Relaxed surfaces of TiTa2W2B4C3 (P-6m2)

Miller indices refer to the conventional cell with roughly a = 3.0 Å, c = 15.1 Å. A slab's termination, or an adsorbate's site, needn't be the most stable one. Unless it was free, the lattice is the bulk crystal's, which may come from another functional.

A (10-12) slab (20 B, 15 C, 10 Ta, 5 Ti and 10 W atoms), relaxed in r2SCAN with the first 24 atoms held:
60
Lattice="2.9957 0 0 0 15.9618 0 0 0 27.8169" pbc="T T F"
B 1.498 12.479 11.582
W 1.498 7.625 11.743
C 0 6.013 12.103
Ta 0 1.431 12.357
B 0 12.181 12.394
B 1.498 15.509 12.624
Ta 1.498 10.314 12.667
C 0 8.642 13.007
W 0 4.12 13.281
B 0 15.245 13.448
C 1.498 2.541 13.653
Ti 1.498 13.432 13.739
B 0 11.636 14.036
W 0 6.782 14.196
C 1.498 5.17 14.557
Ta 1.498 0.587 14.81
B 1.498 11.337 14.848
Ta 0 9.471 15.121
B 0 14.666 15.077
C 1.498 7.798 15.46
W 1.498 3.277 15.735
B 1.498 14.402 15.901
C 0 1.698 16.107
Ti 0 12.588 16.192
Ta 0 3.068 7.521
B 1.498 1.327 7.669
B 0 0.933 8.35
W 0 5.733 8.552
C 1.498 4.224 8.784
Ti 1.498 15.117 8.822
B 0 13.411 9.102
W 0 8.39 9.443
C 1.498 6.819 9.713
B 1.498 12.956 9.716
Ta 1.498 2.269 9.893
B 0 0.382 10.11
Ta 0 11.219 10.242
C 1.498 9.492 10.5
W 1.498 4.937 10.874
B 1.498 0.111 10.955
C 0 3.365 11.217
Ti 0 14.286 11.274
B 1.498 10.797 16.519
W 1.498 5.956 16.622
C 0 4.359 16.947
B 0 10.494 17.361
Ta 0 15.691 17.37
Ta 1.498 8.647 17.567
B 1.498 13.812 17.703
C 0 6.993 17.911
W 0 2.459 18.12
C 1.498 0.928 18.282
B 0 13.394 18.376
Ti 1.498 11.719 18.651
W 0 5.095 19.022
C 1.498 3.609 19.124
B 0 9.963 19.12
B 1.498 9.481 19.794
Ta 0 7.705 20.012
C 1.498 6.223 20.115

A (10-13) slab (20 B, 15 C, 10 Ta, 5 Ti and 10 W atoms), relaxed in r2SCAN with the first 21 atoms held:
60
Lattice="2.9957 0 0 1.4978 16.9832 0 0 0 25.8159" pbc="T T F"
W 1.498 4.269 11.067
C 2.996 2.653 11.207
C 1.498 8.782 11.448
Ta 2.996 10.487 11.354
B 1.498 12.373 11.354
Ta 2.996 0.552 12.07
B 2.996 15.633 12.062
W 1.498 6.77 12.357
C 2.996 5.123 12.48
B 1.498 15.253 12.839
B 1.498 11.596 12.899
Ti 2.996 13.417 12.865
W 2.996 3.08 13.373
C 1.498 1.464 13.513
Ta 1.498 9.298 13.66
B 2.996 11.184 13.659
C 2.996 7.593 13.754
B 1.498 14.444 14.368
Ta 2.996 16.346 14.375
W 2.996 5.581 14.663
C 1.498 3.934 14.786
B 1.498 1.107 7.41
Ta 2.996 2.844 7.5
W 1.498 8.862 7.942
B 2.996 0.621 8.028
C 2.996 7.417 8.055
Ti 2.996 15.773 8.247
B 1.498 14.039 8.263
C 1.498 3.881 8.837
W 2.996 5.434 8.846
B 2.996 13.498 8.803
C 2.996 9.94 9.092
Ta 1.498 11.68 9.087
Ta 1.498 1.747 9.744
B 1.498 16.82 9.69
W 2.996 7.937 10.124
C 1.498 6.26 10.231
Ti 1.498 14.613 10.542
B 2.996 16.432 10.488
B 2.996 12.789 10.562
B 2.996 10.407 15.235
Ti 1.498 12.216 15.173
B 2.996 14.056 15.187
W 1.498 1.936 15.611
C 2.996 0.3 15.764
Ta 2.996 8.12 15.959
B 1.498 9.986 16.027
C 1.498 6.419 16.072
Ta 1.498 15.143 16.774
B 2.996 13.261 16.872
C 2.996 2.737 17.021
W 1.498 4.387 16.955
Ti 2.996 11.025 17.473
B 1.498 12.746 17.463
B 1.498 9.211 17.688
W 2.996 0.76 17.767
C 2.996 16.378 17.872
C 2.996 5.342 18.108
Ta 1.498 6.854 18.241
B 2.996 8.631 18.285

A (20-25) slab (36 B, 27 C, 18 Ta, 9 Ti and 18 W atoms), relaxed in r2SCAN with the first 40 atoms held:
108
Lattice="2.9957 0 0 1.4978 32.8586 0 0 0 26.8126" pbc="T T F"
C 2.996 3.015 11.209
B 1.498 28.639 11.865
B 1.498 15.699 11.953
Ta 2.996 26.758 11.998
W 1.498 7.203 12.067
Ti 2.996 13.869 12.108
W 1.498 20.535 12.148
Ta 2.996 0.98 12.217
C 1.498 25.064 12.212
C 2.996 5.569 12.306
B 1.498 12.056 12.27
B 2.996 31.941 12.343
C 2.996 18.933 12.401
B 2.996 11.697 13.057
B 1.498 31.616 13.145
Ta 1.498 9.816 13.19
W 2.996 3.593 13.34
W 1.498 23.121 13.259
Ti 2.996 29.786 13.3
C 2.996 8.122 13.404
Ta 2.996 16.897 13.409
B 1.498 14.999 13.535
C 2.996 21.486 13.498
B 1.498 27.973 13.462
C 1.498 1.991 13.593
B 2.996 27.615 14.249
B 2.996 14.675 14.336
Ta 1.498 25.733 14.382
W 2.996 6.179 14.451
Ti 1.498 12.845 14.491
W 2.996 19.51 14.532
C 2.996 24.04 14.595
Ta 2.996 32.815 14.601
C 1.498 4.545 14.69
B 2.996 11.031 14.653
B 1.498 30.917 14.727
C 1.498 17.908 14.785
B 1.498 10.673 15.441
B 2.996 30.592 15.528
Ta 2.996 8.792 15.574
B 1.498 1.222 7.534
Ta 2.996 2.967 7.515
B 2.996 0.774 8.182
Ti 2.996 31.818 8.524
W 2.996 5.564 8.742
B 1.498 17.13 8.733
Ta 2.996 18.87 8.691
W 1.498 24.902 8.709
B 1.498 30.087 8.665
C 1.498 4.039 8.85
C 2.996 23.467 8.922
B 2.996 29.586 9.244
B 2.996 16.689 9.387
Ti 1.498 14.896 9.733
Ta 1.498 27.793 9.652
Ta 1.498 2.002 9.821
W 2.996 8.145 9.831
C 2.996 26.057 9.777
B 2.996 0.098 9.897
B 2.996 13.177 9.875
W 2.996 21.543 9.85
C 1.498 6.556 9.986
C 1.498 19.992 9.954
B 1.498 12.677 10.456
B 2.996 32.624 10.718
Ta 2.996 10.898 10.839
W 2.996 24.128 10.95
Ti 1.498 30.816 10.899
W 1.498 4.595 10.994
C 1.498 9.16 10.98
Ta 1.498 17.929 11.006
B 2.996 29.001 11.046
B 2.996 16.024 11.11
C 1.498 22.463 11.173
W 2.996 22.119 15.617
W 1.498 2.609 15.652
Ti 1.498 28.754 15.679
C 1.498 7.106 15.796
C 1.498 20.501 15.82
C 2.996 0.989 15.919
Ta 1.498 15.85 15.902
B 2.996 26.955 15.874
B 2.996 13.954 16.093
B 1.498 13.482 16.72
B 1.498 26.592 16.694
W 1.498 5.148 16.823
Ta 2.996 24.732 16.759
Ti 2.996 11.784 16.853
C 2.996 16.982 16.896
W 1.498 18.52 16.851
C 2.996 3.504 17.006
C 1.498 23.059 16.979
Ta 1.498 31.781 17.067
B 1.498 10.005 17.186
B 2.996 29.917 17.293
B 2.996 9.479 17.836
W 2.996 1.584 17.885
C 2.996 6.183 17.906
Ta 1.498 7.701 17.933
C 2.996 19.593 17.938
W 1.498 21.084 17.945
B 1.498 29.445 17.918
C 1.498 0.23 18.081
Ti 2.996 27.731 18.06
B 1.498 25.941 18.412
B 2.996 25.407 19.045
C 2.996 22.13 19.118
Ta 1.498 23.617 19.125

A (10-15) slab (24 B, 18 C, 12 Ta, 6 Ti and 12 W atoms), relaxed in r2SCAN with the first 24 atoms held:
72
Lattice="2.9957 0 0 1.4978 19.9027 0 0 0 25.6224" pbc="T T F"
C 1.498 3.887 11.385
C 2.996 0.088 11.541
B 2.996 7.979 11.481
B 1.498 12.1 11.602
Ta 2.996 5.567 11.689
C 2.996 16.192 11.698
W 1.498 1.719 11.803
Ti 1.498 9.758 11.869
W 1.498 17.796 11.936
B 1.498 7.402 12.125
Ta 2.996 13.949 12.05
B 2.996 11.55 12.27
C 2.996 2.196 13.353
B 1.498 6.288 13.449
C 2.996 18.3 13.509
B 2.996 10.409 13.569
Ta 1.498 3.876 13.656
C 1.498 14.501 13.665
W 2.996 0.028 13.77
Ti 2.996 8.067 13.837
W 2.996 16.105 13.904
Ta 1.498 12.258 14.018
B 2.996 5.711 14.093
B 1.498 9.859 14.237
C 1.498 7.247 7.544
B 2.996 11.429 7.513
C 2.996 3.487 7.737
B 1.498 15.671 7.654
Ta 2.996 8.77 7.769
C 2.996 19.684 7.838
Ti 1.498 13.127 7.899
W 1.498 4.954 7.958
B 1.498 10.776 7.95
W 2.996 1.182 8.089
B 2.996 15.033 8.127
Ta 2.996 17.414 8.088
B 1.498 9.673 9.436
C 2.996 5.508 9.458
B 2.996 13.824 9.542
C 1.498 1.731 9.634
Ta 1.498 7.236 9.717
C 1.498 17.873 9.733
W 2.996 3.372 9.867
Ti 2.996 11.445 9.868
Ta 1.498 15.653 10.043
W 2.996 19.478 9.994
B 2.996 9.087 10.101
B 1.498 13.255 10.241
C 1.498 0.503 15.372
B 2.996 4.594 15.46
C 1.498 16.615 15.462
Ta 2.996 2.194 15.63
B 1.498 8.711 15.557
C 2.996 12.839 15.62
W 2.996 18.25 15.707
Ti 1.498 6.368 15.822
W 1.498 14.452 15.83
Ta 2.996 10.579 16.015
B 1.498 3.992 16.133
B 2.996 8.138 16.242
C 1.498 18.663 17.268
C 2.996 15.009 17.378
W 1.498 16.576 17.548
Ta 1.498 0.417 17.562
B 1.498 2.833 17.562
C 1.498 11.289 17.585
W 2.996 12.803 17.674
Ti 2.996 4.688 17.779
B 2.996 7.053 17.822
Ta 1.498 8.868 17.856
B 2.996 2.11 17.999
B 1.498 6.401 18.199

A (0001) slab (4 B, 3 C, 2 Ta, 1 Ti and 2 W atoms), relaxed in r2SCAN with the first 4 atoms held:
12
Lattice="2.9957 0 0 -1.4978 2.5943 0 0 0 28.3928" pbc="T T F"
C 0 1.73 12.218
W 0 0 13.59
C 0 1.73 14.997
W 0 0 16.405
Ti 0 0 7.503
B 1.498 0.865 9.046
B 0 1.73 9.034
Ta 0 0 10.741
C 0 1.73 17.757
Ta 0 0 19.265
B 1.498 0.865 20.857
B 0 1.73 20.904

A (10-11) slab (20 B, 15 C, 10 Ta, 5 Ti and 10 W atoms), relaxed in r2SCAN with the first 21 atoms held:
60
Lattice="2.9957 0 0 1.4978 15.3162 0 0 0 27.1704" pbc="T T F"
B 1.498 0.864 11.427
Ta 1.498 11.189 11.447
C 2.996 6.852 11.579
C 2.996 9.592 12.05
Ti 1.498 14.437 12.005
Ta 2.996 2.37 12.564
B 2.996 12.712 12.586
W 2.996 5.173 13.045
B 1.498 0.554 13.129
B 1.498 12.548 13.435
W 2.996 7.946 13.522
C 1.498 3.674 13.665
B 2.996 0.425 13.984
Ta 2.996 10.749 14.004
C 1.498 6.413 14.136
C 1.498 9.152 14.607
Ti 2.996 13.998 14.562
Ta 1.498 1.93 15.12
B 1.498 12.273 15.143
W 1.498 4.733 15.602
B 2.996 0.114 15.686
Ta 2.996 3.253 7.529
B 2.996 13.512 7.638
B 1.498 1.54 7.952
W 2.996 6.007 8.124
B 1.498 13.373 8.168
C 1.498 4.558 8.612
W 2.996 8.774 8.59
B 2.996 1.311 8.725
Ta 2.996 11.598 8.9
C 1.498 7.269 9.1
Ti 2.996 14.924 9.358
C 1.498 9.998 9.516
Ta 1.498 2.813 10.004
B 1.498 13.155 9.963
B 2.996 0.995 10.539
W 1.498 5.596 10.544
B 2.996 12.985 10.82
W 1.498 8.383 11.009
C 2.996 4.103 11.137
W 1.498 7.526 16.048
B 2.996 12.105 16.006
C 2.996 3.24 16.191
C 2.996 6.003 16.63
Ta 1.498 10.342 16.572
B 2.996 15.294 16.583
C 2.996 8.749 17.149
Ti 1.498 13.525 17.132
Ta 2.996 1.501 17.784
B 2.996 11.826 17.76
W 2.996 4.312 18.076
B 2.996 15.012 18.407
C 1.498 2.837 18.482
W 2.996 7.054 18.561
B 1.498 11.645 18.646
C 1.498 5.622 18.896
Ta 2.996 9.781 19.127
B 1.498 14.725 19.153
C 1.498 8.386 19.467
Ti 2.996 13.15 19.62

A (20-23) slab (36 B, 27 C, 18 Ta, 9 Ti and 18 W atoms), relaxed in r2SCAN with the first 43 atoms held:
108
Lattice="2.9957 0 0 1.4978 31.1769 0 0 0 27.5412" pbc="T T F"
B 1.498 15.952 11.633
B 2.996 12.616 11.666
Ti 1.498 29.882 11.651
C 2.996 6.445 11.861
W 2.996 20.563 11.928
Ta 1.498 10.777 12.085
B 2.996 28.114 12.089
C 1.498 19.018 12.423
Ta 2.996 1.897 12.474
B 2.996 15.754 12.475
C 2.996 9.136 12.555
W 2.996 23.288 12.631
B 1.498 0.04 12.889
Ti 1.498 13.969 12.908
B 1.498 27.881 12.922
C 1.498 21.71 13.117
W 2.996 4.65 13.184
B 2.996 12.202 13.345
Ta 2.996 26.042 13.341
C 1.498 3.106 13.679
Ta 1.498 17.161 13.73
B 1.498 31.019 13.731
C 1.498 24.401 13.811
W 2.996 7.376 13.887
B 2.996 15.305 14.145
B 1.498 11.969 14.178
Ti 2.996 29.234 14.164
C 1.498 5.797 14.373
W 1.498 19.915 14.44
Ta 2.996 10.13 14.597
B 1.498 27.467 14.601
C 2.996 18.371 14.935
Ta 1.498 1.249 14.987
B 1.498 15.107 14.987
C 1.498 8.489 15.067
W 1.498 22.641 15.143
Ti 2.996 13.322 15.42
B 2.996 27.233 15.434
B 1.498 30.569 15.401
C 2.996 21.062 15.629
W 1.498 4.003 15.696
B 1.498 11.554 15.857
Ta 1.498 25.394 15.853
Ta 2.996 3.15 7.527
B 1.498 1.424 7.813
W 2.996 5.882 8.353
B 2.996 1.084 8.524
B 2.996 13.412 8.5
C 1.498 4.396 8.696
Ta 1.498 18.437 8.772
W 2.996 8.598 9.037
B 1.498 13.224 9.021
B 2.996 16.697 9.071
Ti 2.996 30.524 9.133
C 1.498 7.056 9.432
B 1.498 28.847 9.547
Ta 2.996 11.405 9.601
W 1.498 21.16 9.563
B 1.498 16.411 9.827
C 2.996 19.669 9.938
Ta 1.498 2.534 9.956
C 1.498 9.75 10.05
B 2.996 28.442 10.194
B 2.996 0.67 10.32
Ti 2.996 14.668 10.326
W 1.498 23.885 10.269
C 2.996 22.346 10.641
W 1.498 5.272 10.725
B 1.498 12.855 10.795
Ta 1.498 26.751 10.85
B 1.498 0.467 11.182
C 2.996 3.732 11.188
Ta 2.996 17.816 11.206
C 2.996 25.052 11.255
W 1.498 8.015 11.416
C 2.996 2.466 16.163
C 2.996 23.772 16.319
B 2.996 30.352 16.279
W 1.498 6.744 16.37
Ta 2.996 16.499 16.352
B 2.996 11.323 16.738
Ti 1.498 28.544 16.681
C 2.996 5.178 16.821
B 1.498 14.658 16.828
W 2.996 19.277 16.893
Ta 1.498 9.5 17.097
C 1.498 17.771 17.164
B 2.996 26.795 17.16
B 2.996 14.296 17.531
Ta 2.996 0.594 17.607
C 2.996 7.878 17.572
W 2.996 21.973 17.606
C 1.498 20.514 17.829
Ti 1.498 12.641 17.929
B 1.498 26.541 18.022
W 2.996 3.375 18.132
B 2.996 29.916 18.076
C 1.498 1.862 18.412
Ta 2.996 24.655 18.373
B 2.996 10.935 18.536
C 1.498 23.237 18.607
W 2.996 6.073 18.831
B 1.498 29.563 18.793
C 1.498 4.598 19.047
Ti 2.996 27.956 19.128
B 1.498 10.512 19.248
Ta 2.996 8.756 19.605
C 1.498 7.286 19.828

A (1 1 -2 10) slab (40 B, 30 C, 20 Ta, 10 Ti and 20 W atoms), relaxed in r2SCAN:
120
Lattice="5.1886 0 0 0 21.2651 0 0 0 24.8597" pbc="T T F"
Ta 5.153 8.31 7.547
B 0.835 10.672 7.485
B 4.372 10.657 7.49
C 4.399 6.304 7.57
Ti 5.175 12.859 7.566
B 0.79 15.301 7.63
B 4.329 15.255 7.628
C 4.408 2.219 7.847
W 0.01 4.096 7.855
Ta 5.143 17.491 7.904
C 4.334 19.601 7.865
W 0.018 0.148 7.966
B 1.745 9.518 8.394
B 3.465 9.529 8.416
Ta 2.665 7.185 8.547
Ti 2.585 11.774 8.524
B 1.695 14.059 8.493
B 3.441 14.071 8.501
C 1.705 5.034 8.729
W 2.567 3.065 8.805
Ta 2.502 16.321 8.771
C 1.645 18.349 8.924
W 2.543 20.336 8.883
C 1.699 1.052 8.957
Ta 0.042 6.235 9.623
B 0.884 8.494 9.645
C 4.337 4.114 9.73
B 4.323 8.518 9.677
Ti 0.005 10.715 9.68
B 0.858 12.971 9.663
B 4.304 12.956 9.658
C 4.338 0.096 9.894
W 0.02 2.114 9.888
Ta 5.181 15.188 9.874
C 4.334 17.333 9.863
W 5.182 19.347 9.923
Ta 2.608 5.172 10.731
Ti 2.6 9.66 10.721
B 1.727 11.864 10.73
B 3.459 11.875 10.741
C 1.757 3.079 10.821
B 3.471 7.437 10.76
B 1.739 7.451 10.778
Ta 2.587 14.139 10.85
W 2.595 1.051 10.906
C 1.742 16.231 10.892
W 2.588 18.248 10.891
C 1.752 20.29 10.918
C 4.331 2.06 11.896
Ta 0.006 4.133 11.876
B 0.877 6.389 11.889
B 4.333 6.403 11.905
Ti 0.01 8.597 11.878
B 0.873 10.818 11.858
B 4.328 10.802 11.851
Ta 0.003 13.059 11.946
C 4.316 15.17 11.937
W 0.002 17.194 11.913
C 4.32 19.253 11.946
W 0.006 0.019 11.954
C 1.722 0.985 12.923
Ta 2.597 3.096 12.913
W 2.601 16.136 12.906
C 1.726 18.168 12.913
W 2.596 20.226 12.947
B 3.467 5.337 13.002
B 1.734 5.353 13.008
Ti 2.605 7.558 12.981
B 1.739 9.752 12.955
B 3.471 9.766 12.971
Ta 2.601 12.022 12.983
C 1.737 14.095 12.964
C 4.346 17.13 13.942
Ta 5.181 2.016 14.01
C 4.352 13.076 14.039
W 0 15.104 13.954
W 5.182 19.173 13.969
C 4.337 21.189 13.968
B 0.864 4.28 14.119
B 4.322 4.291 14.13
Ti 0.006 6.495 14.138
B 0.877 8.718 14.1
B 4.333 8.704 14.082
Ta 0.014 10.983 14.128
W 2.588 18.073 14.937
Ta 2.587 0.967 14.985
W 2.615 14.041 14.972
C 1.743 16.059 14.966
C 1.739 20.088 14.997
C 1.743 12.041 15.13
B 1.71 3.199 15.202
B 3.452 3.184 15.197
Ti 2.599 5.44 15.179
B 1.729 7.637 15.183
B 3.478 7.661 15.215
Ta 2.636 9.92 15.237
C 4.293 15.103 15.903
C 4.24 19.071 15.936
W 5.138 17.084 15.976
C 4.299 11.121 16.131
W 5.162 13.09 16.055
Ta 5.096 21.099 16.089
Ti 5.179 4.381 16.336
Ta 0.071 8.97 16.312
B 0.846 2.084 16.358
B 4.289 2.096 16.366
B 0.871 6.626 16.444
B 4.34 6.637 16.466
W 2.613 16.007 16.893
W 2.604 12.059 17.004
C 1.814 13.936 17.013
C 1.74 17.819 16.995
Ta 2.549 19.929 16.955
B 1.734 0.9 17.231
B 3.384 0.854 17.229
Ti 2.58 3.296 17.293
Ta 2.559 7.845 17.313
C 1.804 9.851 17.289
B 1.778 5.498 17.37
B 3.429 5.483 17.375

A (11-20) slab (28 B, 21 C, 14 Ta, 7 Ti and 14 W atoms), relaxed in r2SCAN:
84
Lattice="5.1886 0 0 0 15.0949 0 0 0 23.887" pbc="T T F"
Ti 0.011 0 7.369
B 1.752 1.622 7.37
B 3.476 1.679 7.368
B 3.476 13.415 7.368
B 1.752 13.473 7.37
Ta 0.057 3.202 7.469
Ta 0.057 11.893 7.469
C 1.565 4.768 7.663
W 0.127 6.131 7.678
W 0.127 8.964 7.678
C 1.565 10.326 7.663
C 1.569 7.547 7.772
Ti 2.604 0 8.812
B 0.873 1.582 8.884
B 4.326 1.559 8.894
Ta 2.586 3.267 8.869
C 4.314 4.708 8.927
C 4.314 10.387 8.927
Ta 2.586 11.828 8.869
B 0.873 13.513 8.884
B 4.326 13.536 8.894
W 2.591 6.122 9.006
C 4.297 7.547 9.02
W 2.591 8.973 9.006
Ti 0.003 0 10.416
B 1.729 1.584 10.415
B 3.465 1.601 10.416
Ta 0.004 3.255 10.432
Ta 0.004 11.84 10.432
B 1.729 13.511 10.415
B 3.465 13.494 10.416
C 1.739 4.744 10.466
W 0.004 6.12 10.477
C 1.726 7.547 10.491
W 0.004 8.975 10.477
C 1.739 10.351 10.466
Ti 2.592 0 11.943
B 0.865 1.598 11.943
B 4.322 1.582 11.943
Ta 2.597 3.263 11.943
C 4.331 4.739 11.943
W 2.611 6.123 11.943
C 4.325 7.547 11.943
W 2.611 8.972 11.943
C 4.331 10.356 11.943
Ta 2.597 11.832 11.943
B 0.865 13.497 11.943
B 4.322 13.512 11.943
C 1.739 4.744 13.421
W 0.004 6.12 13.41
C 1.726 7.547 13.396
W 0.004 8.975 13.41
C 1.739 10.351 13.421
Ti 0.003 0 13.471
B 1.729 1.584 13.472
B 3.465 1.601 13.471
Ta 0.004 3.255 13.455
Ta 0.004 11.84 13.455
B 1.729 13.511 13.472
B 3.465 13.494 13.471
W 2.591 6.122 14.881
C 4.297 7.547 14.867
W 2.591 8.973 14.881
B 0.873 1.582 15.003
B 4.326 1.559 14.993
Ta 2.586 3.267 15.018
C 4.314 4.708 14.96
C 4.314 10.387 14.96
Ta 2.586 11.828 15.018
B 0.873 13.513 15.003
B 4.326 13.536 14.993
Ti 2.604 0 15.075
C 1.569 7.547 16.115
C 1.565 4.768 16.224
W 0.127 6.131 16.209
W 0.127 8.964 16.209
C 1.565 10.326 16.224
Ta 0.057 3.202 16.418
Ta 0.057 11.893 16.418
Ti 0.011 0 16.518
B 1.752 1.622 16.517
B 3.476 1.679 16.519
B 3.476 13.415 16.519
B 1.752 13.473 16.517
